Relaxed structures from a DFT study of a regular O atom near the interface of amorphous HfO2 on amorphous InGa3Zn2O8

They can include metastable forms and reference structures, such as a clean host or a free molecule. Learned potentials proposed many of the starting structures, and made any amorphous part.

A reaction's end (Ga30HHf40In10O160Zn20, charge +1), relaxed in HSE06:
261
Lattice="11 0 0 0 11 0 0 0 25.96" pbc="T T T"
O 6.238 8.452 0.008
Ga 0.82 4.849 0.199
O 0.627 1.37 0.407
Ga 1.763 9.395 0.572
O 4.237 -0.001 0.668
O 4.469 5.769 0.729
O 10.261 5.868 0.924
O 0.387 8.178 0.89
O 3.389 8.479 0.903
Zn 4.736 1.883 1.053
In 9.745 2.442 1.124
O 7.734 9.989 1.262
Zn 7.293 0.86 1.703
O 1.795 5.542 1.655
O 7.163 5.844 1.663
Zn 7.047 7.977 1.764
In 9.779 9.795 1.844
O 1.041 10.409 1.967
O 6.213 2.626 2.143
Zn 5.691 4.586 2.088
Ga 4.47 9.783 2.097
Ga 1.389 1.314 2.169
O 3.133 2.043 2.221
Ga 0.48 6.796 2.267
O 0.576 3.056 2.401
O 8.96 7.78 2.353
O 9.337 0.858 2.474
O 8.877 3.742 2.539
Ga 8.856 5.629 2.541
In 3.439 6.778 2.46
Zn 2.6 3.865 2.718
O 5.197 8.085 2.846
O 5.761 0.053 2.965
O 1.7 7.868 3.131
O 4.211 4.925 3.365
O 10.56 5.81 3.538
O 3.332 10.169 3.494
Zn 7.541 2.882 3.628
Zn 4.027 1.005 3.741
Ga 1.495 9.667 3.741
Ga 0.141 4.093 3.903
O 10.271 9.636 3.973
O 1.15 0.765 4.098
O 8.148 6.051 4.293
In 10.067 0.789 4.516
In 9.011 7.959 4.503
Ga 6.722 10.654 4.462
O 1.875 4.319 4.565
Ga 5.415 7.878 4.708
O 7.062 8.889 4.673
O 8.005 0.962 4.937
O 3.46 6.917 4.867
O 10.227 2.972 5.035
O 6.579 3.571 5.093
Ga 3.452 5.072 5.166
O 3.656 1.975 5.295
Ga 7.194 5.194 5.564
O 1.588 9.299 5.587
O 5.876 6.442 5.717
O 5.843 0.244 5.963
In 1.884 1.246 6.04
Ga 2.747 8.032 6.126
Zn 5.048 2.908 6.184
O 4.557 8.694 6.333
O 9.709 7.898 6.449
O 10.787 0.322 6.562
Zn 10.995 9.313 6.697
Ga 7.426 1.097 6.761
Ga 10.426 3.402 6.807
O 4.061 4.541 6.835
Ga 4.727 10.376 7.108
O 1.026 2.637 7.326
O 10.53 5.149 7.283
O 7.936 5.181 7.273
Zn 5.646 7.238 7.417
O 3.014 10.998 7.385
O 6.309 2.318 7.575
O 9.072 2.328 7.574
Ga 9.113 6.608 7.619
O 2.044 7.417 7.703
O 8.292 10.762 7.78
Ga 9.894 0.653 8.196
O 7.398 7.642 8.224
Zn 0.922 5.888 8.269
O 5.774 10.389 8.597
In 7.676 3.606 8.685
O 0.408 9.795 8.662
Ga 4.203 4.67 8.773
Ga 7.442 9.409 8.845
O 4.543 6.658 8.894
Ga 2.195 10.335 8.902
Zn 1.774 2.657 9.023
O 3.767 2.873 9.146
Zn 5.473 1.53 9.185
O 10.195 6.889 9.209
Ga 2.848 7.387 9.44
O 6.006 4.636 9.562
O 2.371 5.456 9.589
O 3.452 9.173 9.576
O 1.949 0.775 9.97
O 9.902 0.992 10.028
Ga 10.722 8.679 10.007
O 7.172 2.06 10.104
O 8.947 9.321 10.116
In 6.324 6.637 10.189
O 8.864 4.155 10.448
O 6.425 8.827 10.473
O 1.339 7.817 10.595
Ga 9.557 5.861 10.679
Ga 4.862 9.875 10.666
O 4.828 0.692 10.768
O 1.13 3.146 10.767
Ga 8.308 0.937 11.009
Zn 0.479 0.438 11.128
In 3.32 1.992 11.192
O 8.15 6.855 11.166
Ga 1.854 4.808 11.396
Zn 7.266 3.474 11.586
O 3.543 4.01 11.693
O 10.978 5.318 11.692
Ga 7.953 8.807 11.664
O 0.098 9.589 11.843
O 5.11 6.648 11.881
In 10.301 3.135 12.032
O 7.697 10.686 12.202
O 4.519 9.347 12.375
O 8.392 2.09 12.504
Ga 4.745 5.032 12.532
Ga 1.148 8.025 12.483
O 0.024 1.284 12.827
O 2.117 6.311 12.812
O 2.852 0.952 12.924
O 6.239 4.093 13.009
Zn 5.705 8.048 13.179
O 1.295 3.719 13.345
O 10.61 7.401 13.412
O 7.607 8.252 13.355
Zn 10.412 10.402 13.46
Zn 3.455 10.21 13.606
O 9.723 4.184 13.814
Hf 0.265 5.512 13.864
Hf 7.449 0.782 14.084
Hf 1.604 1.946 14.092
O 2.124 8.597 14.052
O 4.305 5.217 14.377
Zn 8.945 7.486 14.5
O 5.772 2.005 14.732
Hf 3.199 6.908 14.697
O 8.948 10.658 14.724
O 4.949 7.905 14.968
Hf 5.728 3.99 15.065
O 0.538 10.736 15.062
O 8.522 2.108 15.339
O 6.149 10.585 15.266
O 1.681 5.669 15.354
O 3.09 2.441 15.49
O 3.312 10.558 15.511
O 7.328 5.013 15.637
O 10.099 5.919 15.62
O 0.475 2.129 15.774
Hf 9.149 4.067 15.802
Hf 9.979 0.812 16.101
Hf 4.631 0.938 16.093
O 7.996 7.867 16.141
Hf 1.601 9.424 16.145
Hf 6.197 8.813 16.41
O 2.748 7.651 16.599
O 0.028 8.074 16.72
O 10.983 4.073 17.044
Hf 1.867 2.959 17.141
O 5.421 3.955 17.082
Hf 0.691 6.161 17.059
O 10.123 10.345 17.496
O 5.967 1.168 17.6
O 5.532 7.135 17.567
O 8.492 4.238 17.738
Hf 9.161 8.457 17.732
Hf 6.88 5.547 17.824
O 3.523 1.837 17.872
O 9.57 1.795 17.89
O 7.509 9.645 17.896
O 4.967 9.661 17.905
O 2.182 10.066 17.887
O 2.193 4.804 18
Hf 3.729 8.031 18.425
O 1.095 1.767 18.574
O 8.267 6.802 18.687
Hf 5.279 2.77 18.791
Hf 10.111 3.6 18.895
O 10.785 5.736 18.911
O 1.704 7.494 19.001
Hf 10.106 0.374 19.249
Hf 6.424 10.884 19.189
Hf 2.703 0.46 19.296
O 6.259 4.605 19.506
O 10.155 8.409 19.548
O 3.875 6.364 19.65
O 6.925 2.037 19.78
Hf 1.8 5.609 19.899
O 4.648 0.9 19.966
O 3.305 9.377 20.085
O 8.381 10.778 20.095
O 0.82 10.752 20.171
O 0.782 3.884 20.312
O 8.938 4.469 20.311
Hf 9.476 6.492 20.434
O 9.961 2.02 20.456
O 4.265 3.426 20.467
Hf 0.99 8.746 20.499
O 6.156 9.739 20.92
O 2.422 1.566 21.125
Hf 7.45 3.384 21.129
Hf 4.687 5.336 21.247
O 0.414 6.778 21.273
O 8.074 7.68 21.331
Hf 0.641 2.28 21.492
O 2.652 5.598 21.751
Hf 8.114 9.632 21.787
Hf 4.386 9.07 21.864
O 10.277 9.459 21.937
Hf 4.226 2.006 22.021
O 6.586 4.96 22.024
O 5.27 7.206 22.016
O 2.28 8.448 22.143
O 6.245 2.206 22.513
O 9.109 5.709 22.484
O 4.271 10.979 22.548
H 9.097 1.8 22.739
O 8.744 2.7 22.829
O 4.204 3.968 22.94
Hf 7.218 6.714 22.96
O 0.477 3.467 23.104
Hf 1.62 6.79 23.07
O 0.374 0.966 23.226
O 8.671 10.825 23.436
O 7.157 8.764 23.457
Hf 10.676 10.146 23.732
Hf 9.735 4.39 23.812
O 3.137 1.704 24.02
O 0.36 8.209 23.999
O 4.228 8.934 24.02
O 3.071 6.374 24.414
Hf 6.961 2.251 24.464
O 0.261 5.788 24.486
O 5.759 6.004 24.476
Hf 3.892 10.859 24.575
O 6.043 0.343 24.719
Hf 1.253 2.173 24.679
O 8.422 6.723 24.742
O 7.976 4.014 24.801
Hf 4.085 4.532 24.814
O 1.867 10.326 24.959
Hf 7.488 9.972 25.116
Hf 10.167 7.381 25.391
Hf 4.604 7.486 25.374
O 9.573 9.437 25.425
O 5.359 3.039 25.458
O 10.623 3.504 25.522
O 2.279 3.836 25.466
Zn 7.224 5.503 25.763
O 8.178 1.412 25.884
